Relaxed point defects in RbScO2 (P63/mmc)

Each is one defect in a periodic cell, named by the atoms that it adds and removes. Nearby atoms may have rearranged, and its site needn't be the most stable one. Unless it was free, the lattice is the bulk crystal's, which may come from another functional.

One O vacancy (O35Rb18Sc18, charge +2), relaxed in r2SCAN:
71
Lattice="9.7481 0 0 4.874 8.4421 0 0 0 12.7859" pbc="T T T"
Sc 1.627 2.814 0.003
Sc 8.124 2.815 0.003
Sc 9.75 5.633 0
Sc 4.876 8.441 0.004
Sc 8.13 8.439 -0.001
Sc 11.369 8.439 -0.001
O 1.622 0.941 1.072
O 4.876 0.939 1.072
O 8.129 0.94 1.072
O 3.245 3.748 1.062
O 6.506 3.748 1.062
O 9.75 3.747 1.073
O 4.876 6.572 1.062
O 8.124 6.565 1.072
O 11.375 6.565 1.072
Rb 3.252 1.861 3.14
Rb 6.495 1.861 3.14
Rb 4.873 4.688 3.128
Rb 8.133 4.697 3.14
Rb 11.363 4.697 3.141
Rb 6.511 7.506 3.14
Rb 12.985 7.506 3.141
Rb 9.748 1.874 3.184
Rb 9.748 7.501 3.196
O 3.281 3.766 5.274
O 6.472 3.768 5.271
O 4.876 6.53 5.273
O 4.876 0.94 5.359
O 1.554 0.977 5.436
O 8.198 0.979 5.435
O 9.749 3.664 5.437
O 8.123 6.563 5.357
O 11.378 6.564 5.359
Sc 1.802 2.913 6.255
Sc 7.948 2.911 6.254
Sc 4.875 8.237 6.254
Sc 4.877 2.801 6.421
Sc 6.514 5.632 6.422
Sc 9.748 5.63 6.415
Sc 12.987 5.634 6.422
Sc 8.13 8.438 6.415
Sc 11.368 8.438 6.414
O 4.876 4.689 7.435
O 3.227 1.911 7.456
O 6.529 1.911 7.457
O 8.106 4.648 7.454
O 11.393 4.648 7.456
O 6.456 7.505 7.454
O 9.75 7.502 7.477
O 13.044 7.507 7.456
Rb 4.879 0.942 9.62
Rb 3.264 3.759 9.621
Rb 6.491 3.76 9.62
Rb 4.878 6.554 9.621
Rb 8.125 6.567 9.621
Rb 11.38 6.566 9.62
Rb 1.638 0.934 9.672
Rb 8.118 0.933 9.674
Rb 9.752 3.765 9.673
O 3.247 1.869 11.7
O 6.505 1.87 11.7
O 9.75 1.876 11.687
O 4.876 4.69 11.712
O 8.132 4.69 11.7
O 11.367 4.689 11.7
O 6.504 7.51 11.701
O 9.75 7.503 11.711
O 12.996 7.51 11.701
Sc 4.876 2.814 12.773
Sc 3.25 5.627 12.773
Sc 6.501 5.628 12.773

One O vacancy (O35Rb18Sc18, charge +1, atomic moments summing to 0.5 μB), relaxed in r2SCAN:
71
Lattice="9.7481 0 0 4.874 8.4421 0 0 0 12.7859" pbc="T T T"
Sc 1.627 2.813 0.001
Sc 8.125 2.814 0.001
Sc 4.876 8.441 0.001
O 1.626 0.938 1.073
O 4.876 0.937 1.071
O 8.126 0.938 1.073
O 3.249 3.75 1.071
O 6.503 3.75 1.071
O 9.75 3.75 1.074
O 4.876 6.567 1.07
O 8.125 6.565 1.072
O 11.374 6.565 1.072
Rb 3.251 1.865 3.165
Rb 6.497 1.865 3.165
Rb 9.748 1.874 3.192
Rb 4.874 4.689 3.164
Rb 8.13 4.692 3.165
Rb 11.367 4.693 3.165
Rb 6.506 7.504 3.164
Rb 9.748 7.501 3.196
Rb 12.99 7.505 3.164
O 4.876 0.938 5.334
O 3.257 3.753 5.299
O 6.493 3.75 5.296
O 4.872 6.559 5.296
O 8.125 6.565 5.333
O 11.375 6.565 5.334
O 1.585 0.961 5.381
O 8.166 0.961 5.379
O 9.75 3.704 5.38
Sc 1.73 2.874 6.312
Sc 8.021 2.874 6.31
Sc 4.876 8.32 6.31
Sc 4.877 2.803 6.41
Sc 6.513 5.634 6.413
Sc 9.75 5.631 6.402
Sc 12.989 5.634 6.41
Sc 8.129 8.441 6.402
Sc 11.372 8.44 6.403
O 4.877 4.69 7.446
O 3.247 1.891 7.459
O 6.506 1.892 7.46
O 8.11 4.677 7.455
O 11.387 4.678 7.458
O 6.482 7.496 7.455
O 9.749 7.503 7.469
O 13.017 7.499 7.458
Rb 1.639 0.932 9.634
Rb 4.878 0.939 9.605
Rb 8.117 0.933 9.634
Rb 3.257 3.755 9.603
Rb 6.497 3.755 9.604
Rb 9.751 3.765 9.634
Rb 4.878 6.561 9.604
Rb 8.127 6.567 9.606
Rb 11.377 6.567 9.605
O 3.251 1.874 11.707
O 6.502 1.874 11.707
O 9.751 1.875 11.701
O 4.876 4.689 11.709
O 8.127 4.689 11.707
O 11.373 4.689 11.707
O 6.502 7.504 11.707
O 9.75 7.503 11.709
O 12.999 7.504 11.707
Sc 4.876 2.814 12.777
Sc 3.251 5.626 12.777
Sc 6.5 5.626 12.777
Sc 9.75 5.63 12.784
Sc 8.128 8.44 12.783
Sc 11.372 8.44 12.783

One Sc vacancy (O36Rb18Sc17, charge -3), loosely relaxed in r2SCAN:
71
Lattice="9.7481 0 0 4.874 8.4421 0 0 0 12.7859" pbc="T T T"
Sc 1.592 2.75 0.001
Sc 4.874 2.815 0.034
Sc 8.161 2.754 0
O 4.875 0.953 1.07
O 3.264 3.744 1.07
O 6.483 3.743 1.071
O 9.748 3.76 1.129
O 8.128 6.564 1.128
O 11.368 6.564 1.129
O 1.849 1.065 1.177
O 7.899 1.067 1.175
O 4.873 6.307 1.174
Rb 9.746 1.832 3.047
Rb 6.459 7.523 3.05
Rb 8.104 4.677 3.141
Rb 11.388 4.677 3.141
Rb 9.747 7.523 3.141
Rb 13.032 7.524 3.053
Rb 3.28 1.893 3.197
Rb 6.466 1.892 3.198
Rb 4.872 4.652 3.198
O 1.626 0.939 5.326
O 8.123 0.939 5.326
O 9.749 3.744 5.302
O 4.875 6.564 5.326
O 8.117 6.57 5.302
O 11.38 6.57 5.304
O 4.874 0.944 5.351
O 3.255 3.748 5.351
O 6.494 3.749 5.351
Sc 0.001 -0.001 6.391
Sc 3.242 -0.001 6.391
Sc 6.507 0.001 6.391
Sc 1.621 2.807 6.393
Sc 4.875 2.814 6.427
Sc 8.128 2.808 6.392
Sc 3.254 5.635 6.391
Sc 6.496 5.635 6.392
Sc 9.748 5.627 6.358
O 8.129 4.693 7.433
O 11.368 4.694 7.431
O 9.749 7.499 7.431
O 3.243 1.872 7.48
O 6.506 1.872 7.481
O 9.749 1.877 7.456
O 4.875 4.698 7.48
O 6.5 7.503 7.456
O 12.996 7.503 7.456
Rb 4.876 0.921 9.644
Rb 3.236 3.764 9.641
Rb 6.518 3.765 9.641
Rb 9.751 3.788 9.585
Rb 8.156 6.551 9.587
Rb 11.345 6.551 9.587
Rb 1.591 0.918 9.73
Rb 8.163 0.918 9.734
Rb 4.877 6.611 9.734
O 9.749 2.134 11.61
O 6.721 7.375 11.609
O 12.776 7.376 11.606
O 3.254 1.88 11.656
O 6.495 1.88 11.656
O 4.874 4.684 11.656
O 8.14 4.699 11.714
O 11.359 4.698 11.714
O 9.748 7.488 11.713
Sc 9.751 5.628 12.749
Sc 6.569 0.001 12.782
Sc 6.463 5.689 12.785
Sc 13.03 5.691 12.782
Sc 8.055 8.44 12.784

One Sc vacancy (O36Rb18Sc17, charge -2, atomic moments summing to 0.8 μB), loosely relaxed in r2SCAN:
71
Lattice="9.7481 0 0 4.874 8.4421 0 0 0 12.7859" pbc="T T T"
Sc 6.536 0.01 0.015
Sc 4.87 2.812 0.025
Sc 3.285 5.655 0.031
Sc 6.47 5.664 0.013
O 4.861 0.948 1.076
O 3.25 3.729 1.076
O 6.488 3.739 1.076
O 9.749 3.764 1.11
O 8.133 6.564 1.115
O 11.368 6.566 1.121
O 1.838 1.056 1.155
O 7.898 1.067 1.17
O 4.876 6.307 1.179
Rb 9.743 1.838 3.074
Rb 6.463 7.517 3.08
Rb 13.032 7.522 3.083
Rb 3.269 1.887 3.221
Rb 6.461 1.891 3.224
Rb 4.869 4.644 3.222
Rb 8.107 4.68 3.16
Rb 11.384 4.681 3.161
Rb 9.747 7.517 3.165
O 1.625 0.939 5.322
O 4.872 0.945 5.348
O 8.124 0.94 5.323
O 3.254 3.746 5.348
O 6.494 3.748 5.348
O 9.749 3.742 5.3
O 4.875 6.564 5.323
O 8.116 6.57 5.301
O 11.381 6.57 5.302
Sc 0.001 0 6.39
Sc 3.241 -0.001 6.392
Sc 6.507 0.001 6.39
Sc 1.621 2.808 6.394
Sc 4.875 2.815 6.43
Sc 8.127 2.809 6.392
Sc 3.255 5.634 6.389
Sc 6.496 5.634 6.391
Sc 9.748 5.627 6.355
O 8.128 4.694 7.435
O 11.37 4.696 7.434
O 9.75 7.498 7.434
O 3.241 1.871 7.481
O 6.507 1.871 7.482
O 9.748 1.877 7.459
O 4.874 4.7 7.482
O 6.499 7.503 7.459
O 12.998 7.504 7.459
Rb 4.875 0.926 9.619
Rb 3.24 3.761 9.62
Rb 6.515 3.763 9.624
Rb 9.754 3.799 9.56
Rb 8.16 6.551 9.559
Rb 11.354 6.555 9.561
Rb 1.592 0.919 9.7
Rb 8.161 0.926 9.703
Rb 4.882 6.604 9.707
O 9.748 2.137 11.605
O 6.724 7.375 11.612
O 12.788 7.384 11.632
O 3.254 1.877 11.664
O 6.49 1.878 11.67
O 4.873 4.68 11.674
O 8.135 4.705 11.708
O 11.374 4.712 11.71
O 9.76 7.493 11.707
Sc 8.153 2.78 12.771
Sc 11.339 2.785 12.758
Sc 9.753 5.631 12.759
Sc 8.085 8.432 12.768

One interstitial O atom (O37Rb18Sc18, charge -2), loosely relaxed in r2SCAN:
73
Lattice="9.7481 0 0 4.874 8.4421 0 0 0 12.7859" pbc="T T T"
Sc 3.218 0.012 0.407
O 1.37 1.08 0.955
O 5.075 1.079 0.965
O 8.101 6.316 0.955
O 8.1 0.951 1.063
O 3.228 3.806 1.054
O 6.478 3.766 1.06
O 9.728 3.765 1.058
O 4.815 6.562 1.057
O 11.382 6.558 1.055
O 3.213 0.008 2.285
Rb 9.752 1.873 3.147
Rb 8.102 4.738 3.15
Rb 6.455 1.88 3.151
Rb 4.853 4.698 3.166
Rb 11.346 4.701 3.16
Rb 12.967 7.522 3.165
Rb 3.239 2.115 3.323
Rb 6.273 7.401 3.325
Rb 9.924 7.417 3.318
O 8.101 0.943 5.328
O 6.469 3.771 5.33
O 9.734 3.771 5.33
O 1.584 0.962 5.378
O 4.866 0.962 5.381
O 3.225 3.81 5.428
O 4.811 6.561 5.427
O 8.101 6.564 5.378
O 11.385 6.559 5.425
Sc 3.222 0.017 6.399
Sc 6.478 0.02 6.432
Sc 9.722 0.019 6.435
Sc 4.858 2.83 6.434
Sc 8.102 2.827 6.378
Sc 11.345 2.828 6.436
Sc 6.477 5.64 6.433
Sc 9.722 5.64 6.435
Sc 12.974 5.645 6.457
O 3.228 1.885 7.496
O 6.488 1.896 7.481
O 9.713 1.897 7.481
O 4.874 4.69 7.519
O 8.098 4.692 7.478
O 11.326 4.69 7.517
O 6.479 7.521 7.497
O 9.72 7.523 7.493
O 12.972 7.549 7.519
Rb 8.104 0.96 9.583
Rb 3.228 3.759 9.609
Rb 6.478 3.764 9.583
Rb 9.72 3.77 9.58
Rb 4.857 6.585 9.608
Rb 11.341 6.584 9.609
Rb 1.622 0.94 9.673
Rb 4.834 0.94 9.677
Rb 8.104 6.604 9.674
O 6.523 1.916 11.619
O 9.678 1.919 11.615
O 8.096 4.648 11.619
O 12.974 7.512 11.649
O 3.228 1.932 11.739
O 4.843 4.704 11.651
O 11.359 4.706 11.651
O 6.432 7.494 11.733
O 9.768 7.495 11.736
Sc 6.48 0.019 12.748
Sc 9.717 0.012 12.746
Sc 4.856 2.826 12.748
Sc 8.1 2.825 12.747
Sc 11.338 2.823 12.745
Sc 6.476 5.636 12.746
Sc 9.723 5.635 12.744
Sc 12.973 5.641 12.757

One interstitial O atom (O37Rb18Sc18, charge -1, atomic moments summing to 0.9 μB), loosely relaxed in r2SCAN:
73
Lattice="9.7481 0 0 4.874 8.4421 0 0 0 12.7859" pbc="T T T"
Sc 11.302 2.8 0.007
Sc 9.68 5.615 0.006
Sc 8.069 8.439 0.092
O 1.365 1.012 1.024
O 5.097 1.095 0.994
O 8.033 6.344 1.02
O 8.077 0.934 1.059
O 3.21 3.781 1.07
O 6.451 3.757 1.056
O 9.7 3.753 1.081
O 4.813 6.56 1.064
O 11.353 6.563 1.071
O 3.558 0.201 1.982
Rb 6.41 1.854 3.188
Rb 9.685 1.884 3.182
Rb 4.874 4.73 3.188
Rb 8.077 4.674 3.184
Rb 11.348 4.711 3.175
Rb 6.49 7.527 3.184
Rb 13.011 7.525 3.189
Rb 3.158 2.111 3.387
Rb 9.884 7.344 3.392
O 8.103 0.951 5.336
O 6.477 3.767 5.339
O 9.747 3.777 5.335
O 1.599 0.967 5.364
O 4.859 0.956 5.373
O 3.242 3.82 5.422
O 4.862 6.586 5.356
O 8.112 6.571 5.365
O 11.405 6.568 5.422
Sc 3.233 0.018 6.416
Sc 6.496 0.023 6.436
Sc 9.739 0.021 6.413
Sc 4.867 2.838 6.436
Sc 8.11 2.831 6.396
Sc 11.351 2.839 6.446
Sc 9.738 5.635 6.444
Sc 6.489 5.651 6.414
Sc 12.997 5.656 6.444
O 3.234 1.89 7.5
O 6.491 1.899 7.49
O 9.727 1.901 7.483
O 4.882 4.708 7.51
O 8.112 4.699 7.48
O 11.346 4.701 7.52
O 6.484 7.524 7.492
O 9.73 7.524 7.497
O 12.994 7.544 7.513
Rb 1.599 0.944 9.629
Rb 4.837 0.944 9.644
Rb 8.099 0.951 9.589
Rb 3.215 3.753 9.617
Rb 6.473 3.767 9.587
Rb 9.716 3.765 9.603
Rb 4.849 6.58 9.607
Rb 8.094 6.583 9.627
Rb 11.33 6.577 9.619
O 6.486 1.899 11.645
O 9.679 1.899 11.653
O 4.811 4.689 11.67
O 8.084 4.658 11.656
O 11.324 4.687 11.698
O 6.446 7.503 11.72
O 12.943 7.493 11.671
O 3.198 1.873 11.753
O 9.694 7.504 11.753
Sc 9.695 0.009 12.763
Sc 8.067 2.806 12.759
Sc 4.832 2.854 12.76
Sc 6.452 5.622 12.763
Sc 12.942 5.625 12.777
Sc 11.363 8.429 12.757

One interstitial Rb atom (O36Rb19Sc18, charge +1), loosely relaxed in r2SCAN:
73
Lattice="9.7481 0 0 4.874 8.4421 0 0 0 12.7859" pbc="T T T"
O 1.711 0.987 0.905
O 8.035 0.988 0.906
O 4.873 6.472 0.909
O 4.873 0.93 1.03
O 9.747 3.73 1.039
O 3.243 3.756 1.03
O 6.504 3.756 1.028
O 8.106 6.577 1.041
O 11.39 6.576 1.039
Rb 9.747 0.011 2.3
Rb 8.108 4.674 3.042
Rb 3.229 1.864 3.143
Rb 6.513 1.864 3.144
Rb 4.872 4.705 3.145
Rb 11.385 4.676 3.052
Rb 9.755 7.521 3.058
Rb 12.614 7.28 3.644
Rb 9.738 2.323 3.662
Rb 6.882 7.278 3.659
O 1.627 0.942 5.313
O 4.873 0.91 5.306
O 8.119 0.939 5.312
O 3.223 3.767 5.305
O 6.527 3.769 5.305
O 4.874 6.563 5.312
O 9.75 3.851 5.521
O 8.208 6.519 5.518
O 11.29 6.52 5.514
Sc 4.875 2.816 6.348
Sc 0.001 0.002 6.407
Sc 3.284 0.014 6.467
Sc 6.468 0.014 6.465
Sc 1.654 2.839 6.468
Sc 8.095 2.839 6.469
Sc 3.245 5.595 6.466
Sc 6.504 5.595 6.467
Sc 9.749 5.631 6.531
O 3.273 1.891 7.451
O 6.476 1.891 7.45
O 9.747 1.864 7.464
O 4.874 4.665 7.45
O 6.488 7.511 7.464
O 13.009 7.511 7.463
O 8.058 4.654 7.561
O 11.439 4.656 7.561
O 9.75 7.581 7.56
Rb 1.655 0.957 9.507
Rb 8.095 0.957 9.507
Rb 4.875 6.534 9.506
Rb 4.875 0.958 9.603
Rb 3.267 3.746 9.604
Rb 6.484 3.745 9.605
Rb 9.749 3.755 9.6
Rb 8.125 6.568 9.6
Rb 11.374 6.568 9.6
O 9.747 1.875 11.597
O 6.496 7.505 11.597
O 12.999 7.505 11.597
O 3.274 1.891 11.656
O 6.474 1.889 11.656
O 4.874 4.663 11.658
O 8.135 4.698 11.682
O 11.36 4.697 11.683
O 9.747 7.489 11.682
Sc -0.001 0 12.381
Sc 3.267 0.013 12.731
Sc 6.48 0.013 12.732
Sc 1.645 2.822 12.731
Sc 4.874 2.814 12.732
Sc 8.104 2.823 12.731
Sc 3.252 5.608 12.733
Sc 6.497 5.608 12.732
Sc 9.748 5.629 12.739

One interstitial Sc atom (O36Rb18Sc19, charge +3), loosely relaxed in r2SCAN:
73
Lattice="9.7481 0 0 4.874 8.4421 0 0 0 12.7859" pbc="T T T"
O 8.125 0.934 1.023
O 6.495 3.75 1.002
O 9.752 3.75 1.002
O 4.869 6.568 1.023
O 8.122 6.571 1.001
O 11.377 6.57 1.022
O 1.594 0.915 1.115
O 4.915 0.924 1.113
O 3.246 3.792 1.112
Sc 3.252 1.876 1.228
Rb 6.513 1.877 3.244
Rb 9.731 1.876 3.243
Rb 4.88 4.701 3.243
Rb 8.122 4.688 3.227
Rb 11.36 4.702 3.243
Rb 6.489 7.487 3.244
Rb 9.751 7.49 3.243
Rb 12.996 7.503 3.24
Rb 3.247 1.874 3.819
O 8.122 0.934 5.32
O 6.485 3.745 5.313
O 9.759 3.745 5.313
O 4.87 6.566 5.32
O 8.123 6.58 5.313
O 11.374 6.568 5.319
O 1.597 0.922 5.383
O 4.899 0.924 5.383
O 3.249 3.781 5.384
Sc 8.123 2.813 6.373
Sc 6.497 5.628 6.373
Sc 9.748 5.628 6.373
Sc 12.996 5.642 6.4
Sc 11.384 8.434 6.4
Sc 14.607 8.433 6.401
Sc 4.909 2.835 6.47
Sc 11.337 2.834 6.47
Sc 8.122 8.401 6.47
O 8.123 4.69 7.427
O 3.248 1.876 7.495
O 6.508 1.884 7.481
O 9.737 1.884 7.481
O 4.885 4.695 7.481
O 11.36 4.695 7.48
O 6.499 7.491 7.481
O 9.745 7.491 7.48
O 12.996 7.503 7.467
Rb 1.622 0.937 9.521
Rb 4.878 0.937 9.521
Rb 8.126 0.929 9.526
Rb 3.25 3.757 9.52
Rb 6.533 3.772 9.481
Rb 9.716 3.772 9.48
Rb 8.125 6.529 9.479
Rb 4.867 6.572 9.525
Rb 11.382 6.573 9.526
O 6.536 1.869 11.656
O 9.715 1.869 11.659
O 4.885 4.723 11.658
O 8.123 4.69 11.719
O 11.358 4.724 11.657
O 6.474 7.475 11.655
O 9.769 7.476 11.658
O 12.999 7.504 11.726
O 3.251 1.876 11.947
Sc 5.129 2.957 12.517
Sc 11.122 2.961 12.518
Sc 8.119 8.151 12.514
Sc 8.125 2.819 12.764
Sc 6.5 5.625 12.764
Sc 9.745 5.629 12.764
Sc 12.998 5.692 12.776
Sc 11.428 8.411 12.776
Sc 14.568 8.411 12.777

One interstitial Sc atom (O36Rb18Sc19, charge +2, atomic moments summing to 0.9 μB), loosely relaxed in r2SCAN:
73
Lattice="9.7481 0 0 4.874 8.4421 0 0 0 12.7859" pbc="T T T"
O 8.125 0.952 1.026
O 3.25 3.783 1.011
O 6.497 3.773 1.011
O 9.75 3.77 1.013
O 4.866 6.565 1.028
O 8.122 6.577 1.016
O 11.381 6.567 1.029
O 1.51 0.906 1.12
O 4.999 0.923 1.127
Sc 3.25 1.761 1.291
Rb 6.521 1.88 3.233
Rb 9.726 1.877 3.231
Rb 4.861 4.672 3.198
Rb 8.122 4.692 3.204
Rb 11.381 4.673 3.199
Rb 6.48 7.473 3.223
Rb 9.761 7.476 3.221
Rb 12.996 7.502 3.216
Rb 3.246 1.834 3.848
O 8.122 0.93 5.326
O 6.485 3.744 5.313
O 9.76 3.744 5.312
O 4.868 6.56 5.317
O 8.123 6.582 5.315
O 11.376 6.561 5.316
O 1.582 0.914 5.401
O 4.914 0.916 5.401
O 3.249 3.775 5.386
Sc 8.123 2.812 6.378
Sc 6.496 5.624 6.371
Sc 9.749 5.625 6.371
Sc 12.995 5.635 6.393
Sc 11.385 8.43 6.405
Sc 14.605 8.429 6.405
Sc 4.911 2.831 6.473
Sc 11.334 2.83 6.472
Sc 8.123 8.395 6.483
O 8.123 4.69 7.426
O 3.248 1.872 7.496
O 6.513 1.885 7.486
O 9.733 1.885 7.486
O 4.886 4.691 7.478
O 11.357 4.691 7.478
O 6.5 7.484 7.484
O 9.744 7.484 7.484
O 12.996 7.498 7.468
Rb 1.621 0.945 9.547
Rb 4.88 0.943 9.548
Rb 3.249 3.76 9.532
Rb 6.532 3.777 9.502
Rb 9.716 3.776 9.505
Rb 8.124 6.537 9.511
Rb 4.864 6.574 9.536
Rb 11.384 6.576 9.538
Rb 8.126 0.937 9.55
O 4.899 4.733 11.636
O 11.347 4.735 11.637
O 6.452 7.482 11.641
O 9.79 7.484 11.648
O 6.52 1.894 11.66
O 9.73 1.894 11.663
O 8.124 4.703 11.703
O 12.997 7.51 11.705
O 3.254 1.867 11.889
Sc 8.115 8.217 12.518
Sc 5.067 2.971 12.553
Sc 11.181 2.972 12.557
Sc 8.123 2.832 12.762
Sc 6.509 5.644 12.754
Sc 9.739 5.65 12.753
Sc 12.996 5.675 12.768
Sc 11.42 8.427 12.771
Sc 14.572 8.424 12.767

O in place of one Rb atom (O37Rb17Sc18, charge +1), loosely relaxed in r2SCAN:
72
Lattice="9.7481 0 0 4.874 8.4421 0 0 0 12.7859" pbc="T T T"
Sc 4.903 2.836 0.028
Sc 11.372 2.862 0.006
Sc 3.271 5.644 0.018
Sc 9.773 5.646 0.002
Sc 6.498 5.661 0.017
Sc 4.962 8.435 0.026
O 1.742 0.985 0.991
O 9.755 3.83 0.993
O 8.139 6.601 1.047
O 4.908 0.931 1.055
O 8.078 1.065 1.116
O 3.264 3.772 1.067
O 6.527 3.793 1.052
O 4.894 6.57 1.057
O 11.368 6.595 1.057
O 9.204 0.987 1.99
Rb 3.191 1.869 3.206
Rb 11.291 4.549 3.2
Rb 8.17 4.612 3.195
Rb 4.898 4.677 3.201
Rb 9.707 7.494 3.202
Rb 6.363 7.668 3.191
Rb 6.621 1.857 3.264
Rb 12.929 7.42 3.288
O 4.877 0.926 5.338
O 3.247 3.747 5.337
O 6.501 3.737 5.341
O 4.867 6.556 5.349
O 8.115 6.56 5.331
O 1.644 0.931 5.384
O 8.108 0.905 5.389
O 9.743 3.758 5.385
O 11.353 6.546 5.356
Sc 0.007 0.004 6.392
Sc 4.872 2.809 6.398
Sc 8.136 2.804 6.392
Sc 11.361 2.798 6.386
Sc 3.25 5.608 6.411
Sc 6.499 5.624 6.39
Sc 9.735 5.613 6.407
Sc 8.113 8.439 6.405
Sc 11.364 8.434 6.425
O 3.258 1.872 7.483
O 6.494 1.87 7.483
O 9.748 1.869 7.487
O 4.87 4.681 7.478
O 8.113 4.689 7.484
O 11.379 4.687 7.485
O 6.498 7.489 7.485
O 9.749 7.497 7.486
O 12.998 7.491 7.488
Rb 8.139 0.946 9.621
Rb 1.629 0.955 9.594
Rb 4.888 0.96 9.579
Rb 3.259 3.759 9.596
Rb 6.5 3.76 9.578
Rb 9.76 3.762 9.574
Rb 4.879 6.575 9.6
Rb 8.128 6.584 9.586
Rb 11.388 6.57 9.58
O 3.277 1.906 11.723
O 4.886 4.699 11.723
O 8.125 4.73 11.683
O 11.403 4.72 11.705
O 6.5 7.537 11.72
O 9.783 7.541 11.688
O 6.547 1.878 11.764
O 9.74 1.879 11.761
O 13.024 7.55 11.764
Sc 8.149 2.962 12.736
Sc 11.322 8.405 12.734
Sc 3.283 0.002 12.768

O in place of one Rb atom (O37Rb17Sc18, charge -1), loosely relaxed in r2SCAN:
72
Lattice="9.7481 0 0 4.874 8.4421 0 0 0 12.7859" pbc="T T T"
Sc 8.132 2.804 0.001
O 1.636 0.914 0.982
O 4.863 0.939 1.05
O 8.102 0.941 1
O 3.24 3.753 1.042
O 6.495 3.759 1.049
O 9.75 3.768 1.003
O 4.875 6.568 1.038
O 8.137 6.555 1.035
O 11.379 6.573 1.06
Rb 3.079 1.865 3.131
Rb 6.546 7.442 3.122
Rb 6.535 1.881 3.178
Rb 8.195 4.55 3.179
Rb 11.318 4.627 3.182
Rb 4.841 4.685 3.176
Rb 9.778 7.51 3.191
Rb 13.135 7.697 3.189
O 0.59 1.008 4.468
O 4.845 0.946 5.333
O 1.804 1.012 5.326
O 3.22 3.786 5.318
O 6.473 3.774 5.309
O 4.857 6.561 5.304
O 8.135 6.58 5.324
O 11.354 6.586 5.326
O 7.938 0.976 5.382
O 9.733 3.836 5.383
Sc 9.689 0.058 6.265
Sc 6.479 0.028 6.407
Sc 4.844 2.826 6.381
Sc 8.09 2.833 6.361
Sc 11.343 2.922 6.4
Sc 9.724 5.639 6.391
Sc 6.472 5.653 6.385
Sc 12.994 5.674 6.365
Sc 8.174 8.402 6.444
O 9.741 1.886 7.402
O 6.485 7.526 7.428
O 12.996 7.534 7.44
O 3.221 1.894 7.453
O 6.448 1.92 7.497
O 4.853 4.715 7.457
O 8.086 4.714 7.474
O 11.373 4.711 7.486
O 9.711 7.519 7.505
Rb 1.606 0.949 9.541
Rb 4.86 0.958 9.601
Rb 8.121 0.956 9.56
Rb 3.25 3.764 9.588
Rb 6.482 3.773 9.58
Rb 9.736 3.763 9.581
Rb 4.867 6.589 9.555
Rb 8.109 6.571 9.595
Rb 11.37 6.579 9.584
O 3.253 1.884 11.677
O 6.485 1.886 11.681
O 9.742 1.881 11.668
O 4.868 4.693 11.689
O 8.116 4.693 11.682
O 11.378 4.696 11.679
O 6.494 7.495 11.669
O 9.751 7.506 11.68
O 12.991 7.5 11.674
Sc 3.243 0.001 12.75
Sc 6.504 0.006 12.763
Sc 9.747 0.018 12.776
Sc 4.87 2.814 12.77
Sc 11.352 2.804 12.781
Sc 6.496 5.626 12.755
Sc 9.75 5.625 12.764
Sc 12.992 5.639 12.772

O in place of one Rb atom (O37Rb17Sc18, charge -3), relaxed in r2SCAN:
72
Lattice="9.7481 0 0 4.874 8.4421 0 0 0 12.7859" pbc="T T T"
Sc 11.101 2.661 0.785
O 1.629 0.641 0.855
O 9.488 3.905 0.857
O 8.029 0.885 0.998
O 8.067 6.535 1.025
O 4.845 0.882 1.07
O 3.225 3.736 1.112
O 6.434 3.711 1.053
O 4.806 6.532 1.052
O 11.31 6.569 1.071
O 10.663 2.404 2.641
Rb 9.644 7.444 3.145
Rb 6.618 1.846 3.165
Rb 8.379 4.378 3.166
Rb 5.013 4.771 3.165
Rb 13.031 7.619 3.163
Rb 6.352 7.884 3.163
Rb 3.343 1.929 3.289
Rb 11.464 4.743 3.288
O 6.526 3.751 5.336
O 4.888 6.59 5.337
O 8.135 6.574 5.34
O 4.912 0.934 5.368
O 8.132 0.943 5.389
O 3.298 3.78 5.377
O 11.39 6.6 5.367
O 1.69 0.934 5.471
O 9.778 3.81 5.47
Sc 0.028 0.031 6.399
Sc 3.269 0.009 6.438
Sc 6.522 0.014 6.408
Sc 1.634 2.82 6.391
Sc 4.9 2.828 6.425
Sc 8.164 2.823 6.401
Sc 3.277 5.643 6.426
Sc 6.529 5.643 6.375
Sc 9.767 5.64 6.437
O 3.29 1.896 7.511
O 6.521 1.896 7.491
O 9.765 1.885 7.51
O 4.895 4.702 7.479
O 8.117 4.707 7.5
O 11.412 4.716 7.51
O 6.509 7.49 7.499
O 9.766 7.513 7.499
O 13.026 7.513 7.491
Rb 4.885 0.925 9.577
Rb 8.114 0.932 9.6
Rb 6.448 3.742 9.59
Rb 4.84 6.527 9.59
Rb 8.109 6.559 9.568
Rb 11.367 6.581 9.578
Rb 1.605 0.949 9.695
Rb 3.193 3.719 9.693
Rb 9.747 3.731 9.694
O 3.358 1.768 11.643
O 7.99 4.695 11.587
O 11.333 4.835 11.646
O 6.434 7.387 11.588
O 9.731 7.492 11.616
O 6.435 1.848 11.658
O 9.624 1.807 11.74
O 4.795 4.645 11.698
O 12.942 7.461 11.658
Sc 8.034 2.782 12.732
Sc 9.705 5.632 12.695
Sc 8.107 8.403 12.693
Sc 14.552 8.384 12.733
Sc 4.77 2.762 12.766
Sc 6.458 5.604 12.769
Sc 12.903 5.561 12.766
Sc 11.331 8.415 12.756
